Relaxed structures from a DFT study of interstitial H in amorphous In-Ga-Zn oxide (In:Ga:Zn = 2:1:3)

They can include metastable forms and reference structures, such as a clean host or a free molecule. Learned potentials proposed many of the starting structures, and made any amorphous part.

A periodic cell (Ga12HIn24O90Zn36, charge +1), relaxed in r2SCAN:
163
Lattice="12.759 0 0 0 12.759 0 0 0 12.759" pbc="T T T"
O 9.975 3.597 0.024
O 3.23 2.159 0.12
Zn 4.646 3.487 0.112
O 7.283 4.657 0.183
Zn 9.243 0.245 0.414
O 5.607 0.526 0.478
Zn 10.533 5.494 0.497
Ga 12.086 9.234 0.619
Zn 1.273 11.622 0.581
Zn 11.57 2.644 0.736
O 3.395 4.915 0.706
Ga 8.339 3.311 0.81
O 10.886 10.63 0.914
Zn 6.497 11.543 0.912
In 1.255 4.978 1.089
O 0.951 9.816 1.132
O 6.059 7.09 1.23
O 5.277 10.03 1.272
Zn 1.79 1.909 1.44
O 11.452 7.746 1.439
Zn 2.233 8.483 1.371
O 12.01 4.601 1.498
Zn 6.337 5.27 1.787
Zn 9.516 7.957 1.76
O 9.241 6.045 1.86
O 1.181 0.176 1.962
O 5.403 3.445 1.968
O 1.577 6.785 2.192
O 9.107 12.489 2.259
In 5.803 1.383 2.402
Zn 5.539 8.454 2.401
O 8.101 2.534 2.481
Zn 4.262 10.912 2.585
Ga 10.14 11.023 2.565
O 11.435 2.019 2.681
O 1.642 3.554 2.671
O 5.883 12.016 2.89
O 3.694 1.448 2.978
Zn 12.48 7.359 2.977
O 3.517 8.567 2.975
O 9.304 9.44 2.992
Zn 9.648 1.377 3.072
In 3.67 3.621 3.134
Zn 12.606 0.532 3.301
Ga 2.911 6.85 3.449
In 11.741 4.044 3.499
Ga 8.859 5.713 3.568
O 7.092 5.143 3.684
O 2.87 11.208 3.742
O 4.186 5.607 3.782
O 11.334 11.699 3.878
O 0.25 8.969 3.968
Ga 2.819 0.269 4.086
O 12.288 5.943 4.205
O 6.457 8.305 4.172
O 6.353 1.488 4.48
O 9.677 4.288 4.502
In 7.845 3.054 4.609
Zn 5.931 6.377 4.582
In 2.165 9.461 4.716
O 1.252 0.962 4.794
O 9.265 6.987 4.793
H 6.016 8.933 4.806
In 8.7 8.961 4.949
Ga 12.047 10.205 4.883
In 6.192 12.117 4.925
O 9.361 1.428 5.053
O 2.33 7.218 5.156
O 8.03 11.109 5.188
O 12.285 3.274 5.298
O 3.536 3.372 5.334
O 4.051 0.171 5.559
In 1.484 3.042 5.683
In 9.808 12.145 5.695
O 10.498 9.974 5.82
O 0.705 10.889 5.846
Zn 10.887 2.215 6.044
Zn 3.524 5.449 5.965
In 0.491 6.421 5.954
In 5.08 2.063 6.115
Zn 9.965 5.731 6.09
O 5.493 10.058 6.063
O 6.623 3.493 6.248
O 5.16 6.44 6.379
Zn 0.669 0.045 6.5
O 11.472 0.344 6.63
O 2.931 9.508 6.705
Zn 4.623 8.368 6.806
O 1.839 4.993 6.856
O 0.035 8.237 7.029
O 8.194 8.707 6.994
In 3.947 11.356 7.037
O 11.534 5.803 7.136
O 6.171 12.442 7.077
Zn 6.624 5.149 7.178
In 7.336 10.609 7.251
O 0.975 2.1 7.47
O 8.54 5.532 7.539
In 0.989 9.961 7.766
O 9.272 11.582 7.779
O 10.68 2.826 7.891
Zn 10.305 9.829 7.852
O 2.085 12.194 7.921
O 4.553 1.838 8.156
Ga 11.811 7.228 8.249
Zn 8.355 7.365 8.388
Zn 9.379 4.066 8.48
In 10.896 0.014 8.659
In 2.509 1.454 8.688
Ga 12.352 2.734 8.655
O 5.214 8.187 8.667
O 11.913 10.808 8.659
Zn 5.57 0.251 8.822
O 10.282 8.076 8.82
Zn 1.778 5.045 8.939
O 5.791 4.985 8.941
O 4.344 11.124 9.158
O 7.199 10.253 9.271
Ga 4.894 6.561 9.429
Zn 4.707 3.385 9.482
O 0.308 6.773 9.475
O 12.397 1.145 9.602
O 2.785 3.386 9.705
O 0.203 4.063 9.676
O 1.712 9.617 9.695
Ga 5.495 9.748 9.671
O 3.098 6.316 9.772
O 9.436 0.685 9.998
O 8.714 3.557 10.176
O 7.977 6.918 10.338
In 2.323 11.476 10.332
In 8.235 11.74 10.314
O 6.485 0.12 10.382
O 2.805 0.717 10.584
Zn 11.844 10.6 10.634
O 9.858 10.282 10.71
In 7.15 4.822 10.83
Zn 12.341 5.418 10.828
In 9.968 7.938 10.937
In 1.194 7.99 10.901
Ga 9.499 2.173 11.207
O 5.628 3.22 11.189
O 5.432 6.307 11.235
Zn 2.062 2.646 11.349
O 5.648 9.27 11.406
Zn 12.511 0.829 11.53
O 10.741 6.123 11.48
O 12.077 8.832 11.544
O 0.423 11.76 11.493
Zn 6.394 1.476 11.66
In 3.402 6.2 11.899
O 1.179 5.984 11.976
In 6.825 7.694 12.123
O 10.746 1.138 12.318
O 2.877 8.219 12.286
Zn 3.838 0.409 12.386
Zn 4.135 9.748 12.449
O 3.106 11.373 12.371
O 8.115 1.786 12.47
O 8.014 11.595 12.507
O 0.553 2.401 12.55
Zn 9.313 10.222 12.604
O 8.759 8.367 12.704

A periodic cell (Ga12HIn24O90Zn36, charge +1), relaxed in HSE06:
163
Lattice="12.759 0 0 0 12.759 0 0 0 12.759" pbc="T T T"
O 9.979 3.595 0.04
O 3.233 2.137 0.109
Zn 4.629 3.484 0.121
O 7.284 4.638 0.188
Zn 9.241 0.241 0.42
O 5.604 0.529 0.493
Zn 10.536 5.485 0.508
O 3.385 4.927 0.648
Ga 12.072 9.239 0.631
Zn 1.262 11.611 0.565
Zn 11.577 2.646 0.732
Ga 8.349 3.304 0.817
O 10.868 10.623 0.925
Zn 6.491 11.549 0.925
In 1.269 4.995 1.083
O 0.946 9.805 1.114
O 6.083 7.096 1.218
O 5.259 10.043 1.274
Zn 1.783 1.908 1.419
Zn 2.227 8.472 1.361
O 12.033 4.605 1.504
O 11.447 7.764 1.464
Zn 6.347 5.269 1.783
Zn 9.509 7.96 1.758
O 1.163 0.178 1.933
O 9.248 6.048 1.877
O 5.377 3.439 1.984
O 1.581 6.783 2.195
O 9.119 12.495 2.264
In 5.763 1.377 2.412
Zn 5.537 8.453 2.382
O 8.116 2.552 2.492
O 1.672 3.559 2.628
Zn 4.264 10.913 2.611
Ga 10.131 11.022 2.575
O 11.44 2.031 2.68
O 5.875 12.02 2.915
O 3.687 1.437 3.007
Zn 12.488 7.364 2.989
O 3.513 8.565 2.966
O 9.293 9.444 3.002
Zn 9.656 1.383 3.079
In 3.663 3.605 3.16
Zn 12.619 0.54 3.292
In 11.74 4.052 3.496
Ga 2.903 6.861 3.455
Ga 8.85 5.715 3.576
O 7.085 5.151 3.683
O 4.151 5.598 3.804
O 2.872 11.207 3.773
O 11.33 11.7 3.879
O 0.254 8.986 3.972
Ga 2.834 0.264 4.129
O 12.299 5.939 4.211
O 6.434 8.306 4.167
O 6.347 1.494 4.471
O 9.672 4.293 4.502
In 7.847 3.049 4.599
Zn 5.919 6.382 4.581
In 2.154 9.465 4.726
O 1.262 0.957 4.807
O 9.24 6.99 4.8
H 6.009 8.936 4.797
Ga 12.049 10.219 4.882
In 6.22 12.136 4.934
In 8.721 8.968 4.96
O 9.357 1.426 5.057
O 2.313 7.236 5.151
O 8.04 11.111 5.186
O 3.526 3.343 5.342
O 12.3 3.253 5.269
O 4.072 0.163 5.585
In 1.48 3.037 5.708
In 9.809 12.149 5.698
O 10.505 9.978 5.812
Zn 3.521 5.449 5.946
O 0.698 10.885 5.862
Zn 10.887 2.22 6.044
In 0.489 6.428 5.954
In 5.091 2.059 6.114
Zn 9.96 5.732 6.091
O 5.502 10.063 6.095
O 6.629 3.482 6.23
O 5.16 6.428 6.383
Zn 0.66 0.043 6.509
O 11.461 0.348 6.637
O 2.928 9.512 6.699
O 1.834 4.993 6.83
Zn 4.631 8.369 6.818
O 0.049 8.236 7.037
O 8.229 8.731 7.004
In 3.948 11.341 7.036
O 11.539 5.833 7.125
O 6.22 12.461 7.06
Zn 6.628 5.124 7.183
In 7.348 10.62 7.246
O 0.986 2.099 7.486
O 8.541 5.527 7.545
Zn 10.297 9.827 7.848
In 0.984 9.957 7.767
O 9.279 11.588 7.756
O 10.692 2.86 7.878
O 2.096 12.197 7.915
O 4.57 1.832 8.147
Ga 11.823 7.235 8.255
Zn 8.381 7.358 8.388
Zn 9.373 4.059 8.501
In 10.878 0.005 8.653
In 2.539 1.445 8.668
Ga 12.352 2.734 8.656
O 5.222 8.178 8.675
O 11.906 10.81 8.655
Zn 5.599 0.238 8.805
O 10.293 8.07 8.838
Zn 1.793 5.024 8.926
O 5.81 4.974 8.952
O 4.352 11.117 9.137
O 7.192 10.286 9.26
Ga 4.915 6.548 9.428
Zn 4.714 3.376 9.49
O 0.312 6.804 9.489
O 12.348 1.151 9.595
O 0.198 4.082 9.648
O 2.789 3.36 9.689
O 3.125 6.28 9.75
O 1.694 9.629 9.696
Ga 5.503 9.748 9.66
O 9.422 0.669 9.995
O 8.707 3.551 10.195
In 2.301 11.481 10.325
In 8.221 11.741 10.336
O 6.482 0.127 10.386
O 7.979 6.906 10.351
O 2.793 0.706 10.559
Zn 11.828 10.593 10.627
O 9.841 10.283 10.706
In 7.144 4.811 10.848
Zn 12.36 5.434 10.826
In 9.963 7.918 10.945
In 1.167 8.018 10.92
Ga 9.488 2.155 11.207
O 5.627 3.218 11.198
O 5.434 6.308 11.234
Zn 2.071 2.616 11.338
O 5.657 9.266 11.393
Zn 12.493 0.83 11.518
O 10.754 6.127 11.492
O 0.412 11.762 11.479
O 12.061 8.839 11.558
Zn 6.401 1.476 11.671
In 3.39 6.215 11.863
O 1.177 6.013 11.981
In 6.825 7.693 12.11
O 10.733 1.142 12.309
O 2.872 8.223 12.268
O 3.1 11.366 12.34
Zn 3.843 0.393 12.372
Zn 4.143 9.749 12.434
O 8.118 1.784 12.48
O 0.548 2.395 12.527
O 8.012 11.59 12.517
Zn 9.309 10.213 12.595
O 8.755 8.36 12.694

A periodic cell (Ga12In24O90Zn36), relaxed in r2SCAN:
162
Lattice="12.759 0 0 0 12.759 0 0 0 12.759" pbc="T T T"
O 10.005 3.599 0.012
O 3.266 2.127 0.137
Zn 4.665 3.476 0.124
O 7.299 4.654 0.178
Zn 9.257 0.248 0.428
O 5.629 0.504 0.482
Zn 10.561 5.5 0.515
Ga 12.089 9.217 0.622
Zn 1.28 11.601 0.574
Zn 11.595 2.642 0.741
O 3.407 4.899 0.66
Ga 8.368 3.318 0.806
O 10.897 10.615 0.922
Zn 6.507 11.526 0.959
In 1.289 4.965 1.09
O 0.963 9.793 1.113
O 6 7.062 1.183
O 5.34 9.968 1.283
O 11.46 7.727 1.444
Zn 2.264 8.478 1.373
Zn 1.837 1.891 1.474
O 12.04 4.595 1.505
Zn 6.358 5.268 1.794
Zn 9.52 7.945 1.785
O 1.173 0.162 1.937
O 9.253 6.032 1.875
O 5.414 3.426 1.975
O 1.613 6.772 2.186
O 9.128 12.481 2.267
In 5.777 1.349 2.405
O 8.16 2.537 2.469
Zn 5.79 8.456 2.455
Ga 10.146 11.003 2.577
O 11.474 2.012 2.683
O 1.694 3.55 2.676
Zn 4.292 10.755 2.651
O 5.853 11.98 2.912
O 3.681 1.427 2.987
Zn 12.511 7.34 2.973
O 3.504 8.597 2.99
O 9.282 9.439 2.983
Zn 9.683 1.372 3.065
In 3.714 3.602 3.193
Zn 12.63 0.505 3.302
Ga 2.962 6.853 3.436
In 11.754 4.033 3.51
Ga 8.869 5.716 3.593
O 7.12 5.081 3.686
O 4.22 5.598 3.788
O 2.895 11.189 3.775
O 11.358 11.683 3.872
O 0.254 8.956 3.96
Ga 2.859 0.241 4.123
O 6.583 8.205 4.141
O 12.311 5.929 4.203
O 6.356 1.492 4.444
O 9.712 4.285 4.509
Zn 5.99 6.424 4.546
In 7.863 3.045 4.585
In 2.167 9.427 4.718
O 1.278 0.934 4.804
O 9.308 7.001 4.798
In 8.492 8.924 4.902
Ga 12.035 10.167 4.891
In 6.18 12.103 4.949
O 9.393 1.421 5.038
O 2.339 7.173 5.14
O 8.031 11.119 5.176
O 12.334 3.259 5.3
O 3.597 3.336 5.373
O 4.067 0.158 5.611
In 1.536 3.021 5.697
In 9.827 12.129 5.669
O 10.471 9.964 5.788
O 0.696 10.861 5.859
Zn 10.909 2.213 6.035
Zn 3.558 5.472 5.962
In 0.512 6.383 5.954
Zn 9.985 5.748 6.093
In 5.187 2.007 6.184
O 5.504 10.248 6.244
O 6.706 3.458 6.282
O 5.209 6.44 6.37
Zn 0.663 0.022 6.499
O 11.484 0.343 6.629
Zn 4.832 8.425 6.691
O 2.946 9.467 6.688
O 1.877 4.978 6.862
O 0.033 8.206 7.012
O 8.204 8.766 7.025
O 6.367 12.707 7.037
Zn 6.641 5.147 7.149
O 11.555 5.771 7.144
In 3.855 11.341 7.071
In 7.383 10.718 7.267
O 0.989 2.099 7.484
O 8.552 5.549 7.54
Zn 10.286 9.791 7.788
In 0.982 9.916 7.764
O 9.314 11.591 7.765
O 10.684 2.826 7.88
O 2.047 12.191 7.952
O 4.548 1.835 8.198
Ga 11.816 7.207 8.248
Zn 8.349 7.386 8.375
Zn 9.376 4.063 8.463
O 5.249 8.198 8.626
In 2.513 1.458 8.711
Ga 12.352 2.732 8.65
O 11.908 10.772 8.654
In 10.908 12.752 8.656
Zn 5.627 0.24 8.79
O 10.293 8.062 8.819
Zn 1.793 5.038 8.94
O 5.799 4.981 8.919
O 4.35 11.152 9.164
O 7.194 10.316 9.27
Ga 4.906 6.572 9.381
Zn 4.714 3.392 9.487
O 0.318 6.778 9.477
O 12.387 1.147 9.608
Ga 5.501 9.755 9.64
O 2.791 3.391 9.737
O 0.2 4.071 9.662
O 1.731 9.602 9.689
O 3.114 6.32 9.75
O 9.45 0.675 10.007
O 8.726 3.555 10.17
O 7.99 6.924 10.332
In 2.32 11.465 10.337
O 6.476 0.126 10.397
In 8.234 11.752 10.363
O 2.784 0.709 10.605
Zn 11.832 10.586 10.628
O 9.849 10.273 10.733
In 7.158 4.824 10.822
Zn 12.353 5.419 10.831
In 9.965 7.931 10.936
In 1.201 7.988 10.911
Ga 9.518 2.173 11.206
O 5.64 3.225 11.193
O 5.447 6.309 11.191
Zn 2.095 2.633 11.38
O 5.656 9.268 11.376
Zn 12.53 0.828 11.536
O 10.755 6.125 11.492
O 12.08 8.825 11.544
O 0.421 11.747 11.485
Zn 6.404 1.484 11.672
In 3.429 6.203 11.876
O 1.191 5.986 11.974
In 6.82 7.69 12.114
O 10.763 1.134 12.326
O 2.896 8.215 12.28
Zn 3.858 0.376 12.389
O 3.122 11.344 12.368
O 8.134 1.787 12.467
Zn 4.174 9.73 12.47
O 8.023 11.589 12.541
O 0.579 2.395 12.562
Zn 9.312 10.202 12.631
O 8.758 8.348 12.714

A periodic cell (Ga12HIn24O90Zn36, net moment 1 μB), relaxed in r2SCAN:
163
Lattice="12.759 0 0 0 12.759 0 0 0 12.759" pbc="T T T"
Zn 4.645 3.476 0.104
O 3.265 2.109 0.15
O 7.305 4.675 0.159
Zn 9.233 0.263 0.449
O 5.63 0.49 0.468
Zn 10.587 5.509 0.487
O 3.399 4.915 0.575
Ga 12.07 9.232 0.639
Zn 1.287 11.592 0.576
Zn 11.603 2.647 0.749
Ga 8.377 3.348 0.801
In 1.303 4.954 1.045
O 10.875 10.621 0.951
Zn 6.484 11.499 0.967
O 0.965 9.774 1.09
O 6.019 7.085 1.211
Zn 2.266 8.451 1.349
O 5.312 9.944 1.299
O 11.448 7.732 1.442
Zn 1.848 1.884 1.5
O 12.054 4.604 1.494
Zn 6.314 5.261 1.749
Zn 9.505 7.932 1.76
O 1.124 0.165 1.913
O 9.286 6.017 1.862
O 5.383 3.416 1.96
O 1.607 6.753 2.176
O 9.1 12.487 2.286
In 5.721 1.333 2.385
O 8.216 2.566 2.459
Zn 5.683 8.418 2.528
Zn 4.254 10.764 2.64
Ga 10.095 10.995 2.592
O 11.499 2.015 2.694
O 1.708 3.572 2.668
O 5.825 11.971 2.909
O 3.641 1.416 2.99
Zn 9.706 1.38 3.048
Zn 12.515 7.332 2.957
O 3.483 8.586 2.986
O 9.22 9.421 2.968
In 3.718 3.599 3.235
Zn 12.63 0.483 3.32
Ga 2.952 6.84 3.434
In 11.784 4.039 3.502
O 7.133 5.024 3.587
Ga 8.88 5.678 3.564
O 4.244 5.612 3.761
O 2.86 11.193 3.771
O 11.295 11.649 3.906
O 0.225 8.95 3.965
Ga 2.86 0.237 4.166
O 12.242 5.952 4.21
O 6.443 8.183 4.271
O 6.335 1.498 4.407
O 9.72 4.284 4.525
In 7.87 3.016 4.565
Zn 6.018 6.277 4.575
In 2.135 9.433 4.73
O 1.267 0.935 4.814
O 9.243 6.98 4.799
In 8.453 8.925 4.883
Ga 11.97 10.11 4.925
In 6.165 12.111 4.945
O 9.406 1.43 5.024
O 2.296 7.148 5.128
O 8.039 11.127 5.168
O 12.348 3.291 5.311
O 3.605 3.315 5.384
O 4.072 0.145 5.636
In 9.836 12.146 5.646
In 1.551 3.03 5.703
H 7.471 6.097 5.752
O 10.39 9.883 5.82
O 0.574 10.897 5.868
Zn 10.916 2.238 6.024
Zn 3.493 5.635 6.046
In 0.462 6.399 5.956
Zn 9.976 5.711 6.088
In 5.209 2.001 6.192
O 5.525 10.331 6.22
O 6.759 3.415 6.289
O 5.207 6.395 6.415
Zn 0.649 0.026 6.513
Zn 5.699 8.369 6.533
O 11.469 0.371 6.63
O 2.783 9.546 6.692
O 1.848 4.996 6.857
O 7.75 8.645 6.92
O 6.435 0.031 7.021
O 12.71 8.248 6.984
Zn 6.718 5.137 7.11
In 3.825 11.277 7.071
O 11.532 5.785 7.158
In 7.413 10.811 7.265
O 1 2.114 7.491
O 8.626 5.557 7.622
O 9.347 11.6 7.746
In 0.962 9.933 7.762
Zn 10.416 9.892 7.835
O 10.702 2.804 7.892
O 2.044 12.216 7.969
O 4.563 1.842 8.202
Ga 11.751 7.25 8.231
Zn 8.286 7.421 8.374
Zn 9.424 4.053 8.507
O 5.358 8.196 8.577
In 10.897 0.083 8.658
In 2.535 1.459 8.704
Ga 12.381 2.762 8.652
O 11.933 10.858 8.693
Zn 5.627 0.231 8.77
O 10.206 8.138 8.753
Zn 1.822 5.025 8.917
O 5.856 4.972 8.888
O 4.38 11.151 9.144
O 7.231 10.33 9.247
Ga 4.94 6.578 9.298
Zn 4.733 3.405 9.47
O 0.245 6.879 9.48
O 12.386 1.198 9.64
O 0.207 4.139 9.618
Ga 5.53 9.742 9.604
O 2.803 3.389 9.741
O 3.145 6.307 9.657
O 1.703 9.627 9.702
O 9.439 0.689 10.024
O 8.729 3.557 10.19
O 7.985 6.958 10.332
In 2.314 11.48 10.327
O 6.469 0.136 10.389
In 8.221 11.766 10.393
O 2.799 0.714 10.606
O 9.838 10.3 10.74
Zn 11.816 10.642 10.665
In 7.157 4.841 10.803
Zn 12.341 5.471 10.791
In 1.151 8.043 10.937
In 9.937 7.959 10.914
O 5.443 6.332 11.145
Ga 9.524 2.185 11.231
O 5.64 3.234 11.186
Zn 2.113 2.624 11.386
O 5.674 9.305 11.36
O 10.734 6.151 11.464
O 0.422 11.774 11.5
Zn 12.537 0.851 11.562
O 12.032 8.864 11.557
Zn 6.405 1.495 11.666
In 3.408 6.209 11.78
O 1.176 6.022 11.94
In 6.796 7.704 12.117
O 2.898 8.217 12.253
Zn 3.864 0.368 12.371
O 10.758 1.13 12.351
O 3.118 11.34 12.361
O 8.128 1.802 12.478
Zn 4.177 9.731 12.452
O 0.588 2.434 12.565
Zn 9.302 10.208 12.641
O 8.01 11.593 12.561
O 8.743 8.359 12.708
O 10.019 3.605 12.757

A periodic cell (Ga12HIn24O90Zn36, net moment 1 μB), relaxed in HSE06:
163
Lattice="12.759 0 0 0 12.759 0 0 0 12.759" pbc="T T T"
O 3.245 2.14 0.132
Zn 4.633 3.503 0.134
O 10.003 3.637 0.073
O 7.314 4.663 0.182
Zn 9.214 0.278 0.429
O 5.595 0.524 0.496
O 3.39 4.962 0.545
Zn 1.252 11.576 0.543
Zn 10.54 5.513 0.563
Zn 11.571 2.641 0.663
Ga 12.05 9.203 0.671
Ga 8.369 3.313 0.807
In 1.34 5.042 0.967
O 10.848 10.587 0.952
Zn 6.456 11.538 0.977
O 6.05 7.076 1.22
O 0.919 9.789 1.153
O 5.29 9.98 1.286
Zn 1.811 1.856 1.433
O 12.131 4.641 1.418
Zn 2.233 8.473 1.354
O 11.438 7.732 1.521
Zn 6.377 5.257 1.793
Zn 9.477 7.937 1.77
O 1.142 0.139 1.901
O 5.341 3.439 2.001
O 9.313 6.046 2.026
O 1.589 6.762 2.21
O 9.168 12.516 2.266
In 5.679 1.354 2.41
O 8.174 2.54 2.467
Zn 5.693 8.455 2.478
O 11.566 1.978 2.635
O 1.649 3.591 2.634
Zn 4.225 10.796 2.635
Ga 10.092 10.992 2.586
O 5.791 11.993 2.92
O 3.6 1.44 3.004
Zn 9.735 1.436 3.034
Zn 12.487 7.25 3.017
O 3.485 8.616 2.958
O 9.231 9.417 3.005
Zn 12.631 0.388 3.293
In 3.671 3.585 3.267
In 12.311 3.872 3.32
Ga 2.962 6.888 3.429
O 7.153 5.022 3.683
Ga 8.922 5.591 3.697
O 4.174 5.594 3.782
O 2.828 11.224 3.776
O 11.308 11.602 3.9
O 0.227 8.844 4.081
Ga 2.825 0.267 4.192
O 6.483 8.195 4.214
O 12.315 5.814 4.299
O 6.292 1.481 4.424
Zn 5.984 6.328 4.476
In 7.837 2.958 4.593
O 9.689 4.148 4.552
In 2.138 9.485 4.736
O 1.236 0.984 4.829
In 8.409 8.97 4.879
Ga 11.962 10.072 4.944
O 9.382 1.351 4.993
O 9.176 6.923 4.993
In 6.127 12.106 4.951
O 2.4 7.237 5.144
O 7.996 11.131 5.156
O 12.308 3.297 5.303
O 3.586 3.309 5.407
O 4.043 0.145 5.648
In 9.813 12.095 5.625
In 1.542 3.091 5.838
Zn 10.951 4.865 5.79
O 10.362 9.864 5.799
H 8.94 6.556 5.875
O 0.542 10.92 5.856
Zn 10.877 2.121 5.99
Zn 3.596 5.582 5.994
In 0.612 6.583 5.978
In 5.187 1.981 6.218
O 5.492 10.318 6.214
O 6.752 3.353 6.318
O 5.343 6.352 6.339
Zn 0.617 0.048 6.503
Zn 5.713 8.347 6.556
O 11.421 0.344 6.658
O 2.735 9.595 6.702
O 1.909 5.053 6.847
O 7.742 8.67 6.905
O 6.387 0.007 7.034
O 12.688 8.329 7.013
O 11.744 5.816 7.146
In 3.813 11.287 7.079
Zn 6.672 5.057 7.151
In 7.371 10.814 7.258
O 0.936 2.135 7.546
O 8.499 5.653 7.492
O 10.706 3.093 7.693
O 9.315 11.555 7.694
Zn 10.374 9.851 7.82
In 0.94 10.006 7.772
O 2.01 12.239 7.966
O 4.541 1.832 8.222
Ga 11.741 7.273 8.216
Zn 9.303 4.183 8.404
Zn 8.269 7.396 8.366
Ga 12.274 2.834 8.64
O 5.341 8.173 8.574
In 2.52 1.471 8.696
O 11.879 10.845 8.704
In 10.824 12.754 8.665
Zn 5.602 0.222 8.795
O 10.187 8.107 8.76
Zn 1.806 5.04 8.93
O 5.818 4.956 8.936
O 4.336 11.131 9.145
O 7.178 10.343 9.233
Ga 4.937 6.567 9.324
Zn 4.708 3.398 9.503
O 0.207 6.913 9.489
O 12.134 1.289 9.619
O 0.181 4.152 9.639
Ga 5.493 9.724 9.593
O 2.778 3.392 9.724
O 3.139 6.328 9.665
O 1.66 9.659 9.705
O 9.311 0.644 9.946
O 8.749 3.584 10.137
In 2.298 11.489 10.33
O 6.388 0.098 10.441
O 7.973 6.939 10.361
In 8.14 11.733 10.427
O 2.732 0.725 10.593
O 9.793 10.276 10.737
Zn 11.784 10.607 10.679
In 7.153 4.826 10.829
Zn 12.309 5.505 10.795
In 9.905 7.935 10.923
In 1.131 8.068 10.923
Ga 9.463 2.14 11.123
O 5.633 3.242 11.213
O 5.438 6.335 11.163
O 5.653 9.277 11.343
Zn 2.084 2.632 11.366
Zn 12.491 0.85 11.495
O 10.729 6.178 11.539
O 0.386 11.785 11.471
O 12.025 8.858 11.593
Zn 6.376 1.495 11.679
In 3.415 6.274 11.771
O 1.188 6.076 11.899
In 6.787 7.698 12.119
O 10.693 1.151 12.25
O 2.868 8.254 12.262
O 3.097 11.359 12.344
Zn 3.84 0.389 12.362
O 8.118 1.815 12.432
Zn 4.172 9.753 12.436
O 0.559 2.372 12.532
Zn 9.28 10.196 12.636
O 7.994 11.59 12.579
O 8.725 8.347 12.725

A periodic cell (Ga12HIn24O90Zn36, charge -1), relaxed in r2SCAN:
163
Lattice="12.759 0 0 0 12.759 0 0 0 12.759" pbc="T T T"
O 10.039 3.603 0.011
O 3.285 2.112 0.145
Zn 4.654 3.495 0.125
O 7.299 4.654 0.129
Zn 9.249 0.267 0.46
O 5.636 0.481 0.464
O 3.432 4.959 0.515
Zn 10.622 5.508 0.489
Ga 12.081 9.229 0.629
Zn 1.299 11.577 0.579
Zn 11.634 2.647 0.746
Ga 8.389 3.354 0.795
Zn 6.476 11.478 0.949
In 1.355 4.954 1.025
O 10.885 10.614 0.95
O 0.994 9.743 1.059
O 6.004 7.079 1.151
Zn 2.301 8.415 1.325
O 5.301 9.939 1.312
O 11.457 7.726 1.424
Zn 1.903 1.88 1.525
O 12.1 4.597 1.482
Zn 6.363 5.277 1.722
Zn 9.509 7.921 1.757
O 1.096 0.179 1.875
O 9.305 6.001 1.852
O 5.371 3.425 1.991
O 1.651 6.737 2.181
O 9.108 12.483 2.292
In 5.704 1.318 2.379
O 8.221 2.556 2.446
Zn 5.706 8.396 2.491
Ga 10.093 10.984 2.588
O 11.498 2.016 2.687
O 1.782 3.59 2.659
Zn 4.249 10.739 2.66
Zn 12.537 7.332 2.93
O 5.816 11.954 2.905
O 3.625 1.391 2.971
Zn 9.708 1.379 3.048
O 3.493 8.578 2.984
O 9.202 9.421 2.952
Zn 12.631 0.479 3.31
In 3.761 3.597 3.319
In 11.743 4.041 3.491
O 7.146 5.023 3.531
Ga 2.969 6.849 3.469
Ga 8.88 5.697 3.566
O 2.829 11.189 3.75
O 0.201 8.965 3.931
O 11.293 11.646 3.9
O 4.231 5.633 3.997
Ga 2.868 0.228 4.176
O 12.266 5.936 4.155
O 6.439 8.168 4.229
O 6.331 1.478 4.388
In 7.854 3.024 4.538
O 9.703 4.287 4.524
Zn 6.078 6.277 4.639
O 9.344 7.021 4.734
In 2.103 9.451 4.732
O 1.26 0.914 4.799
In 8.428 8.896 4.875
Ga 11.951 10.102 4.92
In 6.165 12.087 4.938
O 9.403 1.425 5.018
O 2.212 7.208 5.116
O 8.035 11.113 5.163
O 12.336 3.276 5.287
O 3.596 3.167 5.398
O 4.081 0.096 5.63
In 9.832 12.145 5.635
In 1.54 3.025 5.687
O 10.377 9.89 5.819
H 7.114 6.155 5.896
In 0.389 6.398 5.931
O 0.567 10.882 5.857
Zn 10.905 2.238 6.021
Zn 3.38 5.823 6.128
Zn 9.876 5.757 6.111
In 5.233 1.95 6.213
O 5.529 10.308 6.233
O 6.787 3.341 6.298
Zn 0.652 0.016 6.501
O 11.477 0.367 6.614
Zn 5.665 8.363 6.67
O 2.775 9.547 6.695
O 1.776 4.983 6.807
O 7.753 8.646 6.928
O 6.426 0.018 7.021
O 4.879 6.522 6.968
O 12.687 8.259 6.973
Zn 6.742 5.078 7.096
O 11.489 5.804 7.135
In 3.839 11.258 7.093
In 7.423 10.8 7.263
O 1.004 2.101 7.477
O 8.668 5.534 7.676
O 9.355 11.617 7.732
In 0.955 9.93 7.762
Zn 10.412 9.9 7.832
O 10.709 2.766 7.904
O 2.042 12.203 7.963
O 4.56 1.809 8.216
Ga 11.733 7.255 8.224
Zn 8.284 7.395 8.369
Zn 9.467 4.05 8.543
In 10.906 0.096 8.644
Ga 12.395 2.742 8.645
In 2.533 1.444 8.699
O 5.424 8.298 8.699
O 11.935 10.864 8.689
Zn 5.636 0.218 8.789
O 10.203 8.156 8.754
O 5.904 4.892 8.884
Zn 1.811 5.009 8.88
Ga 4.881 6.553 8.98
O 4.384 11.192 9.176
O 7.254 10.403 9.257
Zn 4.734 3.392 9.462
O 0.232 6.892 9.468
O 12.416 1.182 9.638
O 0.193 4.147 9.584
O 3.134 6.284 9.574
O 2.797 3.377 9.721
O 1.706 9.624 9.698
Ga 5.569 9.819 9.684
O 9.467 0.706 10.025
O 8.737 3.559 10.214
O 8.029 6.966 10.33
In 2.311 11.476 10.332
O 6.492 0.161 10.403
In 8.249 11.799 10.417
O 2.789 0.712 10.608
Zn 11.814 10.647 10.662
In 7.122 4.852 10.759
Zn 12.364 5.473 10.784
O 9.849 10.317 10.75
In 1.157 8.036 10.933
In 9.946 7.95 10.915
O 5.46 6.367 11.014
Ga 9.54 2.196 11.242
O 5.617 3.228 11.196
Zn 2.134 2.623 11.382
O 5.762 9.426 11.443
O 10.762 6.149 11.467
O 12.038 8.864 11.547
O 0.426 11.767 11.502
Zn 12.556 0.85 11.567
Zn 6.412 1.519 11.678
In 3.473 6.21 11.675
O 1.204 6.026 11.914
In 6.789 7.698 12.049
O 2.93 8.208 12.221
Zn 3.874 0.369 12.359
O 10.775 1.129 12.354
O 3.125 11.34 12.361
O 8.144 1.798 12.484
Zn 4.182 9.723 12.462
O 0.607 2.44 12.552
Zn 9.299 10.193 12.646
O 8.027 11.598 12.579
O 8.744 8.348 12.704
